Relaxed surfaces of Ti2IrIn (I4/mmm)

Miller indices refer to the conventional cell with roughly a = 3.0 Å, c = 30.6 Å. A slab's termination, or an adsorbate's site, needn't be the most stable one. Unless it was free, the lattice is the bulk crystal's, which may come from another functional.

A (001) slab (4 In, 4 Ir and 8 Ti atoms, net moment 0.1 μB), relaxed in r2SCAN:
16
Lattice="3.005 0 0 0 3.005 0 0 0 42.9549" pbc="T T F"
In 1.502 1.502 7.358
Ti 0 0 9.507
Ir 1.502 1.502 11.169
Ti 0 0 12.795
Ti 1.502 1.502 14.562
Ir 0 0 16.179
Ti 1.502 1.502 17.853
In 0 0 20.025
In 0 0 22.93
Ti 1.502 1.502 25.102
Ir 0 0 26.776
Ti 1.502 1.502 28.393
Ti 0 0 30.16
Ir 1.502 1.502 31.786
Ti 0 0 33.448
In 1.502 1.502 35.597

A (107) slab (20 In, 20 Ir and 40 Ti atoms), relaxed in r2SCAN with the first 32 atoms held:
80
Lattice="3.005 0 0 0 37.5944 0 0 0 26.8934" pbc="T T F"
Ti 0 14.953 11.419
In 1.502 17.594 11.389
Ti 1.502 33.75 11.419
In 0 36.391 11.389
Ir 1.502 12.726 11.729
Ir 0 31.524 11.729
Ti 0 10.549 12.072
Ti 1.502 29.346 12.072
Ti 1.502 8.248 12.331
Ti 0 27.045 12.331
Ir 0 6.071 12.674
Ir 1.502 24.868 12.674
In 0 1.203 13.014
Ti 1.502 3.844 12.984
In 1.502 20.001 13.014
Ti 0 22.642 12.984
Ti 0 13.271 13.909
In 1.502 15.912 13.88
Ti 1.502 32.069 13.909
In 0 34.71 13.88
Ir 1.502 11.045 14.219
Ir 0 29.842 14.219
Ti 0 8.868 14.562
Ti 1.502 27.665 14.562
Ti 1.502 6.567 14.822
Ti 0 25.364 14.822
Ir 0 4.389 15.165
Ir 1.502 23.187 15.165
Ti 1.502 2.163 15.475
In 1.502 18.319 15.504
Ti 0 20.96 15.475
In 0 37.116 15.504
Ti 1.502 11.842 7.361
Ti 0 30.639 7.361
Ti 1.502 7.76 7.839
Ir 0 9.858 7.818
Ti 0 26.557 7.839
Ir 1.502 28.655 7.818
In 0 5.318 8.064
In 1.502 24.115 8.064
In 0 0.424 8.842
In 1.502 19.221 8.842
Ti 0 16.574 8.925
Ti 1.502 35.371 8.925
Ir 1.502 14.618 9.343
Ir 0 33.415 9.343
Ti 0 12.408 9.558
Ti 1.502 31.205 9.558
Ti 1.502 10.075 9.863
Ti 0 28.872 9.863
Ir 0 7.779 10.104
Ir 1.502 26.576 10.104
In 0 2.968 10.338
In 1.502 21.766 10.338
Ti 1.502 5.578 10.559
Ti 0 24.375 10.559
Ti 0 11.538 16.335
Ti 1.502 30.335 16.335
In 1.502 14.147 16.555
In 0 32.945 16.555
Ir 1.502 9.337 16.79
Ir 0 28.134 16.79
Ti 0 7.041 17.03
Ti 1.502 25.838 17.03
Ti 1.502 4.708 17.336
Ti 0 23.505 17.336
Ir 0 2.498 17.55
Ir 1.502 21.295 17.55
Ti 1.502 0.542 17.969
Ti 0 19.339 17.969
In 1.502 16.692 18.052
In 0 35.489 18.052
In 1.502 11.798 18.829
In 0 30.595 18.829
Ir 1.502 7.258 19.075
Ti 0 9.356 19.054
Ir 0 26.055 19.075
Ti 1.502 28.153 19.054
Ti 0 5.274 19.533
Ti 1.502 24.071 19.533

A (112) slab (20 In, 20 Ir and 40 Ti atoms), relaxed in r2SCAN:
80
Lattice="4.2497 0 0 0 31.4473 0 0 0 24.8343" pbc="T T F"
In 0 2.197 6.9
In 0 17.921 6.9
Ti 2.125 3.96 7.662
Ti 2.125 19.683 7.662
Ir 0 5.354 7.976
Ti 2.125 6.836 7.966
Ir 0 21.078 7.976
Ti 2.125 22.559 7.966
Ti 0 8.91 8.314
Ti 0 24.634 8.314
Ir 2.125 10.291 8.801
Ir 2.125 26.014 8.801
Ti 0 11.733 8.949
Ti 0 27.457 8.949
In 2.125 1.274 8.999
In 2.125 16.998 8.999
In 2.125 14.072 9.18
In 2.125 29.795 9.18
Ti 0 3.377 9.741
Ti 0 19.101 9.741
Ir 2.125 5.111 9.968
Ir 2.125 20.834 9.968
Ti 0 6.689 10.114
Ti 0 22.412 10.114
Ti 2.125 8.337 10.391
Ti 2.125 24.06 10.391
Ir 0 9.89 10.76
Ir 0 25.614 10.76
Ti 2.125 11.617 11.058
Ti 2.125 27.341 11.058
In 0 0.839 11.285
In 0 13.706 11.313
In 0 16.562 11.285
In 0 29.429 11.313
Ti 2.125 3.029 11.715
Ti 2.125 18.753 11.715
Ir 0 4.76 12.025
Ir 0 20.484 12.025
Ti 2.125 6.304 12.277
Ti 2.125 22.028 12.277
Ti 0 7.984 12.557
Ti 0 23.707 12.557
Ir 2.125 9.528 12.809
Ir 2.125 25.251 12.809
Ti 0 11.258 13.119
Ti 0 26.982 13.119
In 2.125 0.582 13.522
In 2.125 13.449 13.549
In 2.125 16.306 13.522
In 2.125 29.173 13.549
Ti 0 2.671 13.776
Ti 0 18.395 13.776
Ir 2.125 4.398 14.074
Ir 2.125 20.121 14.074
Ti 0 5.951 14.444
Ti 0 21.675 14.444
Ti 2.125 7.599 14.72
Ti 2.125 23.323 14.72
Ir 0 9.177 14.867
Ir 0 24.901 14.867
Ti 2.125 10.911 15.093
Ti 2.125 26.634 15.093
In 0 0.216 15.655
In 0 15.94 15.655
In 0 13.014 15.835
In 0 28.737 15.835
Ti 2.125 2.555 15.885
Ti 2.125 18.278 15.885
Ir 0 3.997 16.033
Ir 0 19.721 16.033
Ti 2.125 5.378 16.52
Ti 2.125 21.101 16.52
Ti 0 7.452 16.869
Ir 2.125 8.934 16.858
Ti 0 23.176 16.869
Ir 2.125 24.657 16.858
Ti 0 10.328 17.172
Ti 0 26.052 17.172
In 2.125 12.091 17.934
In 2.125 27.815 17.934

A (110) slab (20 In, 20 Ir and 40 Ti atoms), relaxed in r2SCAN:
80
Lattice="4.2497 0 0 0 31.1588 0 0 0 23.1994" pbc="T T F"
In 0 1.521 7.213
In 2.125 14.059 7.213
In 2.125 17.1 7.213
In 0 29.638 7.213
Ti 2.125 6.718 7.262
Ti 0 8.862 7.262
Ti 0 22.297 7.262
Ti 2.125 24.441 7.262
Ti 2.125 3.816 7.425
Ti 0 11.764 7.425
Ti 0 19.395 7.425
Ti 2.125 27.343 7.425
Ir 0 5.265 7.513
Ir 2.125 10.314 7.513
Ir 2.125 20.844 7.513
Ir 0 25.894 7.513
In 2.125 1.449 9.374
Ti 0 6.951 9.397
Ti 2.125 8.628 9.397
In 0 14.13 9.374
In 0 17.028 9.374
Ti 2.125 22.53 9.397
Ti 0 24.208 9.397
In 2.125 29.71 9.374
Ti 0 3.611 9.534
Ir 2.125 5.357 9.512
Ir 0 10.223 9.512
Ti 2.125 11.969 9.534
Ti 2.125 19.19 9.534
Ir 0 20.936 9.512
Ir 2.125 25.802 9.512
Ti 0 27.548 9.534
In 0 1.413 11.6
Ti 2.125 3.632 11.6
Ir 0 5.37 11.6
Ti 2.125 6.937 11.6
Ti 0 8.643 11.6
Ir 2.125 10.21 11.6
Ti 0 11.948 11.6
In 2.125 14.166 11.6
In 2.125 16.993 11.6
Ti 0 19.211 11.6
Ir 2.125 20.949 11.6
Ti 0 22.516 11.6
Ti 2.125 24.222 11.6
Ir 0 25.789 11.6
Ti 2.125 27.527 11.6
In 0 29.745 11.6
Ti 0 3.611 13.666
Ir 2.125 5.357 13.688
Ir 0 10.223 13.688
Ti 2.125 11.969 13.666
Ti 2.125 19.19 13.666
Ir 0 20.936 13.688
Ir 2.125 25.802 13.688
Ti 0 27.548 13.666
In 2.125 1.449 13.825
Ti 0 6.951 13.802
Ti 2.125 8.628 13.802
In 0 14.13 13.825
In 0 17.028 13.825
Ti 2.125 22.53 13.802
Ti 0 24.208 13.802
In 2.125 29.71 13.825
Ir 0 5.265 15.686
Ir 2.125 10.314 15.686
Ir 2.125 20.844 15.686
Ir 0 25.894 15.686
Ti 2.125 3.816 15.774
Ti 0 11.764 15.774
Ti 0 19.395 15.774
Ti 2.125 27.343 15.774
Ti 2.125 6.718 15.938
Ti 0 8.862 15.938
Ti 0 22.297 15.938
Ti 2.125 24.441 15.938
In 0 1.521 15.986
In 2.125 14.059 15.986
In 2.125 17.1 15.986
In 0 29.638 15.986

A (103) slab (16 In, 16 Ir and 32 Ti atoms), relaxed in r2SCAN:
64
Lattice="3.005 0 0 0 32.4367 0 0 0 25.4393" pbc="T T F"
In 0 3.607 6.957
In 1.502 19.825 6.957
Ti 1.502 7.915 7.408
Ti 0 24.134 7.408
Ti 0 12.955 7.582
Ti 1.502 29.174 7.582
Ir 0 6.214 8.448
Ir 1.502 22.433 8.448
Ir 1.502 11.226 8.515
Ir 0 27.445 8.515
Ti 0 9.226 9.305
Ti 1.502 25.444 9.305
Ti 1.502 4.092 9.385
In 1.502 14.893 9.389
Ti 0 20.31 9.385
In 0 31.111 9.389
In 0 1.563 9.913
In 1.502 17.781 9.913
Ti 1.502 7.138 10.29
Ti 0 23.357 10.29
Ti 0 12.313 10.36
Ti 1.502 28.532 10.36
Ir 0 5.133 11.285
Ir 1.502 10.24 11.298
Ir 1.502 21.351 11.285
Ir 0 26.458 11.298
Ti 1.502 3.072 12.221
Ti 0 19.291 12.221
Ti 0 8.324 12.258
Ti 1.502 24.542 12.258
In 1.502 13.982 12.413
In 0 30.2 12.413
In 0 0.566 13.027
In 1.502 16.784 13.027
Ti 1.502 6.224 13.182
Ti 0 11.476 13.218
Ti 0 22.442 13.182
Ti 1.502 27.694 13.218
Ir 0 4.308 14.142
Ir 1.502 20.527 14.142
Ir 1.502 9.415 14.154
Ir 0 25.634 14.154
Ti 1.502 2.235 15.08
Ti 0 7.41 15.149
Ti 0 18.453 15.08
Ti 1.502 23.628 15.149
In 1.502 12.985 15.527
In 0 29.203 15.527
Ti 1.502 5.322 16.134
Ti 0 10.456 16.054
In 1.502 15.874 16.05
Ti 0 21.541 16.134
Ti 1.502 26.675 16.054
In 0 32.092 16.05
Ir 0 3.322 16.924
Ir 1.502 19.54 16.924
Ir 1.502 8.334 16.991
Ir 0 24.552 16.991
Ti 1.502 1.593 17.857
Ti 0 17.811 17.857
Ti 0 6.633 18.032
Ti 1.502 22.851 18.032
In 1.502 10.941 18.482
In 0 27.159 18.482

A (111) slab (20 In, 20 Ir and 40 Ti atoms, net moment 1.8 μB), relaxed in r2SCAN:
80
Lattice="4.2497 0 0 2.1248 31.2312 0 0 0 25.102" pbc="T T F"
In 2.125 2.282 6.882
Ti 4.25 4.099 7.506
Ti 4.25 6.993 7.573
Ir 2.125 5.515 7.707
Ti 2.125 9.058 7.744
Ir 4.25 10.482 8.104
Ti 2.125 11.933 8.12
In 4.25 14.232 8.099
In 4.25 17.264 8.248
Ti 2.125 19.526 8.628
Ti 2.125 22.436 8.707
Ir 4.25 20.957 8.839
Ti 4.25 24.581 8.883
In 4.25 1.512 9.036
Ir 2.125 26.01 9.276
Ti 4.25 27.462 9.312
In 2.125 29.824 9.356
Ti 2.125 3.679 9.62
Ir 4.25 5.427 9.712
Ti 2.125 7.009 9.736
Ti 4.25 8.675 9.871
Ir 2.125 10.249 10.097
Ti 4.25 11.975 10.243
In 2.125 14.128 10.262
In 2.125 17.018 10.4
Ti 4.25 19.155 10.719
Ir 2.125 20.889 10.838
Ti 4.25 22.489 10.85
Ti 2.125 24.168 10.993
In 2.125 1.251 11.349
Ir 4.25 25.75 11.252
Ti 2.125 27.504 11.418
In 4.25 29.621 11.509
Ti 4.25 3.488 11.612
Ir 2.125 5.243 11.787
Ti 4.25 6.807 11.921
Ti 2.125 8.507 12.062
Ir 4.25 10.068 12.181
Ti 2.125 11.791 12.316
In 4.25 13.987 12.485
In 4.25 16.81 12.617
Ti 2.125 19.006 12.786
Ir 4.25 20.729 12.921
Ti 2.125 22.291 13.04
Ti 4.25 23.99 13.181
Ir 2.125 25.554 13.315
Ti 4.25 27.31 13.49
In 4.25 1.176 13.593
Ti 2.125 3.293 13.684
In 2.125 29.546 13.753
Ir 4.25 5.048 13.85
Ti 2.125 6.63 14.109
Ti 4.25 8.308 14.252
Ir 2.125 9.908 14.264
Ti 4.25 11.643 14.383
In 2.125 13.779 14.702
In 2.125 16.67 14.84
Ti 4.25 18.822 14.859
Ir 2.125 20.548 15.005
Ti 4.25 22.122 15.231
Ti 2.125 23.788 15.366
Ir 4.25 25.37 15.39
Ti 2.125 27.118 15.482
In 2.125 0.974 15.746
Ti 4.25 3.336 15.79
Ir 2.125 4.788 15.826
In 4.25 29.285 16.066
Ti 4.25 6.217 16.219
Ir 4.25 9.841 16.263
Ti 2.125 8.361 16.395
Ti 2.125 11.272 16.474
In 4.25 13.534 16.854
In 4.25 16.566 17.003
Ti 2.125 18.865 16.982
Ir 4.25 20.315 16.998
Ti 2.125 21.739 17.358
Ir 2.125 25.283 17.395
Ti 4.25 23.804 17.529
Ti 4.25 26.698 17.596
In 2.125 28.515 18.22

A (105) slab (16 In, 16 Ir and 32 Ti atoms), relaxed in r2SCAN with the first 28 atoms held:
64
Lattice="3.005 0 0 0 34.5922 0 0 0 24.9388" pbc="T T F"
In 1.502 15.988 10.485
In 0 33.284 10.485
Ir 0 6.076 10.71
Ir 1.502 23.372 10.71
Ti 0 13.379 10.895
Ti 1.502 30.675 10.895
Ti 1.502 3.917 11.337
Ti 0 21.213 11.337
Ir 1.502 11.22 11.522
Ir 0 28.517 11.522
In 0 1.308 11.747
In 1.502 18.604 11.747
Ti 0 9.115 12.175
Ti 1.502 26.411 12.175
Ti 1.502 6.876 12.763
Ti 0 24.172 12.763
In 1.502 14.683 13.192
In 0 31.979 13.192
Ir 0 4.77 13.416
Ir 1.502 22.067 13.416
Ti 0 12.074 13.602
Ti 1.502 29.37 13.602
Ti 1.502 2.612 14.044
Ti 0 19.908 14.044
Ir 1.502 9.915 14.229
Ir 0 27.211 14.229
In 0 0.003 14.453
In 1.502 17.299 14.453
Ti 1.502 9.421 7.303
Ti 0 26.717 7.303
In 1.502 17.275 7.767
In 0 34.571 7.767
Ir 0 7.601 8.15
Ir 1.502 24.897 8.15
Ti 0 14.643 8.195
Ti 1.502 31.939 8.195
Ti 1.502 5.441 8.615
Ti 0 22.737 8.615
In 0 2.781 8.83
In 1.502 20.077 8.83
Ir 1.502 12.753 8.921
Ir 0 30.049 8.921
Ti 0 10.554 9.368
Ti 1.502 27.85 9.368
Ti 1.502 8.283 10.066
Ti 0 25.579 10.066
Ti 0 7.708 14.873
Ti 1.502 25.004 14.873
Ti 1.502 5.437 15.571
Ti 0 22.733 15.571
Ir 0 3.238 16.018
Ir 1.502 20.534 16.018
In 1.502 13.21 16.109
In 0 30.506 16.109
Ti 0 10.55 16.324
Ti 1.502 27.846 16.324
Ti 1.502 1.348 16.744
Ti 0 18.644 16.744
Ir 1.502 8.39 16.789
Ir 0 25.686 16.789
In 1.502 16.012 17.172
In 0 33.308 17.172
Ti 0 6.57 17.636
Ti 1.502 23.866 17.636

A (113) slab (20 In, 20 Ir and 40 Ti atoms, net moment 0.5 μB), relaxed in r2SCAN with the first 34 atoms held:
80
Lattice="4.2497 0 0 2.1248 31.8042 0 0 0 26.6083" pbc="T T F"
Ir 2.125 4.763 11.243
Ir 2.125 25.764 11.202
In 2.125 16.686 11.513
Ti 4.25 27.402 11.537
Ti 4.25 6.343 11.566
Ti 2.125 8.069 11.919
Ti 4.25 18.814 11.949
In 2.125 29.53 11.972
Ir 4.25 9.649 12.243
Ir 2.125 20.452 12.284
In 4.25 0.571 12.554
Ti 2.125 11.287 12.578
Ti 4.25 22.032 12.607
Ti 2.125 2.699 12.99
In 4.25 13.415 13.013
Ti 2.125 23.758 12.96
Ir 4.25 4.337 13.325
Ir 4.25 25.338 13.284
Ti 2.125 5.917 13.648
In 4.25 16.26 13.595
Ti 2.125 26.976 13.619
Ti 4.25 7.643 14.001
Ti 2.125 18.388 14.031
In 4.25 29.104 14.054
Ir 2.125 9.223 14.324
Ir 4.25 20.026 14.366
In 2.125 0.145 14.636
Ti 4.25 10.861 14.659
Ti 2.125 21.606 14.689
Ti 4.25 23.332 15.042
Ti 4.25 2.273 15.071
In 2.125 12.989 15.095
Ir 2.125 3.911 15.407
Ir 2.125 24.912 15.365
In 2.125 18.229 7.08
Ti 4.25 20.055 7.693
In 4.25 2.022 8.134
Ir 2.125 21.358 8.248
Ti 4.25 22.855 8.332
Ti 2.125 24.811 8.746
Ti 2.125 3.819 8.861
Ir 4.25 5.188 9.315
In 4.25 17.561 9.273
Ir 4.25 26.17 9.254
Ti 2.125 6.671 9.401
Ti 2.125 27.638 9.442
Ti 4.25 8.655 9.814
Ti 2.125 19.349 9.906
In 4.25 29.951 9.871
In 2.125 1.055 10.182
Ir 4.25 20.919 10.209
Ir 2.125 10.033 10.304
Ti 4.25 11.506 10.48
Ti 2.125 22.538 10.486
Ti 4.25 24.175 10.828
In 2.125 13.813 10.864
Ti 4.25 3.11 10.952
In 2.125 15.862 15.744
Ti 4.25 26.565 15.657
Ti 4.25 5.5 15.78
Ti 2.125 7.137 16.122
Ti 4.25 18.168 16.128
Ir 2.125 19.642 16.304
Ir 4.25 8.756 16.4
In 2.125 28.62 16.426
Ti 2.125 10.326 16.702
In 2.125 31.528 16.738
Ti 4.25 21.02 16.794
Ti 2.125 2.036 17.166
Ti 2.125 23.004 17.207
In 4.25 12.114 17.335
Ir 4.25 24.487 17.294
Ir 4.25 3.505 17.354
Ti 2.125 25.856 17.747
Ti 2.125 4.864 17.862
Ti 4.25 6.82 18.277
Ir 2.125 8.317 18.361
In 4.25 27.652 18.475
Ti 4.25 9.619 18.915
In 2.125 11.445 19.528

A (104) slab (16 In, 16 Ir and 32 Ti atoms), relaxed in r2SCAN with the first 24 atoms held:
64
Lattice="3.005 0 0 0 33.3968 0 0 0 25.5578" pbc="T T F"
Ti 1.502 28.393 10.774
Ti 0 8.09 10.993
In 0 0.273 11.199
Ir 1.502 21.099 11.18
In 1.502 13.721 11.555
Ir 0 26.293 11.574
Ti 1.502 5.905 11.761
Ti 0 18.998 11.981
Ti 0 11.154 12.175
Ti 1.502 24.247 12.395
Ir 0 3.86 12.582
In 1.502 16.431 12.601
Ir 1.502 9.053 12.975
In 0 29.879 12.957
Ti 0 22.063 13.163
Ti 1.502 1.759 13.382
Ti 1.502 27.312 13.577
Ti 0 7.008 13.797
Ir 1.502 20.017 13.984
In 0 32.588 14.002
In 1.502 12.64 14.359
Ir 0 25.211 14.377
Ti 1.502 4.823 14.565
Ti 0 17.917 14.784
In 0 31.888 7.226
Ti 0 24.169 7.516
Ir 1.502 11.307 7.661
Ti 1.502 29.373 7.941
Ti 1.502 3.853 8.059
Ti 0 9.333 8.147
In 0 1.255 8.18
Ir 1.502 22.418 8.502
In 1.502 14.825 8.734
Ti 1.502 6.989 8.916
Ir 0 27.584 8.858
Ti 0 20.309 9.136
Ti 0 12.268 9.422
Ti 1.502 25.442 9.488
In 1.502 17.691 9.587
Ir 0 4.989 9.809
In 0 30.947 10.083
Ir 1.502 10.092 10.188
Ti 0 23.244 10.363
Ti 1.502 2.791 10.575
Ti 0 10.122 14.983
Ti 1.502 23.066 15.195
Ir 0 2.821 15.37
In 1.502 15.362 15.474
Ir 1.502 7.924 15.749
In 0 28.618 15.971
Ti 1.502 0.645 16.137
Ti 0 20.868 16.07
Ti 1.502 26.001 16.421
Ti 0 5.924 16.642
Ir 1.502 18.726 16.7
In 0 31.485 16.824
Ir 0 23.891 17.056
Ti 1.502 3.58 17.411
In 1.502 11.658 17.377
Ti 0 9.06 17.499
Ti 0 16.937 17.616
Ir 0 1.606 17.897
Ti 1.502 22.14 18.041
In 1.502 14.421 18.332

A (114) slab (20 In, 20 Ir and 40 Ti atoms, net moment 4.4 μB), relaxed in r2SCAN with the first 40 atoms held:
80
Lattice="4.2497 0 0 0 32.2972 0 0 0 28.2854" pbc="T T F"
Ir 2.125 9.921 11.724
Ir 0 26.069 11.724
Ti 0 2.937 12.022
Ti 2.125 19.086 12.022
Ti 0 11.534 12.164
Ti 2.125 27.682 12.164
Ir 2.125 4.55 12.462
Ir 0 20.699 12.462
In 2.125 13.63 12.736
In 0 29.778 12.736
Ti 0 6.106 12.886
Ti 2.125 22.255 12.886
Ti 2.125 7.806 13.35
Ti 0 23.954 13.35
In 0 0.282 13.5
In 2.125 16.431 13.5
Ir 0 9.362 13.774
Ir 2.125 25.51 13.774
Ti 2.125 2.378 14.072
Ti 0 18.527 14.072
Ti 2.125 10.975 14.214
Ti 0 27.123 14.214
Ir 0 3.991 14.511
Ir 2.125 20.14 14.511
In 0 13.07 14.786
In 2.125 29.219 14.786
Ti 2.125 5.547 14.936
Ti 0 21.695 14.936
Ti 0 7.247 15.4
Ti 2.125 23.395 15.4
In 0 15.872 15.55
In 2.125 32.02 15.55
Ir 2.125 8.802 15.824
Ir 0 24.951 15.824
Ti 0 1.819 16.121
Ti 2.125 17.968 16.121
Ti 0 10.415 16.264
Ti 2.125 26.564 16.264
Ir 2.125 3.432 16.561
Ir 0 19.58 16.561
In 0 18.997 7.014
Ti 2.125 20.758 7.78
Ir 0 21.98 8.469
Ti 2.125 23.503 8.674
In 0 2.034 9.161
In 2.125 18.176 9.186
Ti 0 25.254 9.176
Ir 2.125 26.603 9.807
Ti 0 19.866 9.916
Ti 2.125 3.796 10.009
Ti 0 28.034 10.077
Ir 2.125 21.317 10.391
Ir 0 5.135 10.562
Ti 2.125 6.609 10.742
In 2.125 30.333 10.681
Ti 0 22.91 10.812
In 2.125 0.935 11.158
Ti 0 8.602 11.289
Ti 2.125 24.522 11.266
In 0 17.309 11.409
In 2.125 12.192 16.877
Ti 0 4.979 17.019
Ti 2.125 20.899 16.996
In 0 28.566 17.128
Ti 2.125 6.591 17.473
Ti 0 22.893 17.543
In 0 31.465 17.604
Ir 2.125 24.367 17.723
Ir 0 8.184 17.894
Ti 2.125 1.468 18.208
Ti 0 25.706 18.277
Ti 2.125 9.636 18.369
Ir 0 2.899 18.479
Ti 2.125 4.248 19.109
In 0 11.326 19.099
In 2.125 27.467 19.125
Ti 0 5.998 19.612
Ir 2.125 7.521 19.817
Ti 0 8.743 20.505
In 2.125 10.505 21.272

A (114) slab (20 In, 20 Ir and 40 Ti atoms), relaxed in r2SCAN:
80
Lattice="4.2497 0 0 0 32.2972 0 0 0 24.4861" pbc="T T F"
In 2.125 3.867 7.167
In 0 20.016 7.167
Ti 0 11.081 7.377
Ti 2.125 27.229 7.377
Ti 0 5.533 8.117
Ir 2.125 12.307 8.055
Ti 2.125 21.682 8.117
Ir 0 28.455 8.055
Ti 0 13.707 8.384
Ti 2.125 29.856 8.384
Ir 2.125 6.829 8.642
Ir 0 22.978 8.642
Ti 0 8.376 8.785
Ti 2.125 24.525 8.785
In 2.125 15.933 8.958
In 0 32.082 8.958
In 0 2.707 9.125
In 2.125 18.856 9.125
Ti 2.125 10.075 9.303
Ti 0 26.224 9.303
Ir 0 11.615 9.905
Ir 2.125 27.764 9.905
Ti 2.125 4.685 10.13
Ti 0 20.833 10.13
Ti 2.125 13.265 10.457
Ti 0 29.414 10.457
Ir 0 6.31 10.597
Ir 2.125 22.459 10.597
Ti 2.125 7.828 10.958
In 0 15.297 10.99
Ti 0 23.976 10.958
In 2.125 31.445 10.99
In 2.125 1.972 11.333
In 0 18.12 11.333
Ti 0 9.467 11.406
Ti 2.125 25.616 11.406
Ir 2.125 10.967 11.869
Ir 0 27.115 11.869
Ti 0 4.071 12.058
Ti 2.125 20.22 12.058
Ti 0 12.637 12.428
Ti 2.125 28.785 12.428
Ir 2.125 5.741 12.617
Ir 0 21.89 12.617
Ti 0 7.241 13.08
Ti 2.125 23.389 13.08
In 2.125 14.736 13.153
In 0 30.885 13.153
In 0 1.411 13.496
Ti 2.125 8.88 13.528
In 2.125 17.56 13.496
Ti 0 25.029 13.528
Ir 0 10.397 13.889
Ir 2.125 26.546 13.889
Ti 2.125 3.443 14.029
Ti 0 19.591 14.029
Ti 2.125 12.023 14.356
Ti 0 28.172 14.356
Ir 0 5.092 14.581
Ir 2.125 21.241 14.581
Ti 2.125 6.632 15.183
Ti 0 22.781 15.183
In 0 14 15.361
In 2.125 30.149 15.361
In 2.125 0.775 15.528
In 0 16.923 15.528
Ti 0 8.332 15.701
Ti 2.125 24.48 15.701
Ir 2.125 9.879 15.844
Ir 0 26.027 15.844
Ti 0 3.001 16.102
Ti 2.125 19.149 16.102
Ir 2.125 4.401 16.431
Ti 0 11.174 16.369
Ir 0 20.55 16.431
Ti 2.125 27.323 16.369
Ti 0 5.627 17.109
Ti 2.125 21.776 17.109
In 2.125 12.841 17.319
In 0 28.989 17.319

A (101) slab (16 In, 16 Ir and 32 Ti atoms), relaxed in r2SCAN with the first 26 atoms held:
64
Lattice="3.005 0 0 0 31.3034 0 0 0 26.3491" pbc="T T F"
In 1.502 13.918 11.034
In 0 29.57 11.034
In 0 1.157 11.313
In 1.502 16.808 11.313
Ir 0 4.983 11.682
Ir 1.502 20.635 11.682
Ti 0 8.342 12.006
Ti 1.502 23.994 12.006
Ti 0 11.612 12.321
Ti 1.502 27.263 12.321
Ti 1.502 3.175 13.017
Ti 0 18.826 13.017
Ti 1.502 6.444 13.332
Ti 0 22.096 13.332
Ir 1.502 9.803 13.656
Ir 0 25.455 13.656
In 1.502 13.63 14.025
In 0 29.281 14.025
In 0 0.868 14.304
In 1.502 16.52 14.304
Ir 0 4.695 14.673
Ir 1.502 20.346 14.673
Ti 0 8.054 14.997
Ti 1.502 23.705 14.997
Ti 0 11.323 15.312
Ti 1.502 26.975 15.312
Ti 1.502 6.819 7.326
Ti 0 22.47 7.326
Ir 1.502 10.434 7.931
Ir 0 26.085 7.931
In 1.502 14.153 7.985
In 0 29.805 7.985
In 0 1.522 8.274
In 1.502 17.173 8.274
Ir 0 5.443 8.746
Ir 1.502 21.094 8.746
Ti 0 8.62 8.919
Ti 1.502 24.272 8.919
Ti 0 11.861 9.289
Ti 1.502 27.513 9.289
Ti 1.502 3.532 9.924
Ti 0 19.184 9.924
Ti 1.502 6.757 10.33
Ti 0 22.409 10.33
Ir 1.502 10.071 10.704
Ir 0 25.723 10.704
Ti 1.502 2.906 16.019
Ti 0 18.558 16.019
Ti 1.502 6.158 16.352
Ti 0 21.81 16.352
Ir 1.502 9.369 16.675
Ir 0 25.021 16.675
In 1.502 13.412 17.166
In 0 29.064 17.166
In 0 0.62 17.489
In 1.502 16.272 17.489
Ir 0 4.407 17.596
Ir 1.502 20.058 17.596
Ti 0 7.679 18.007
Ti 0 10.97 18.043
Ti 1.502 23.33 18.007
Ti 1.502 26.622 18.043
Ti 1.502 2.892 18.827
Ti 0 18.544 18.827
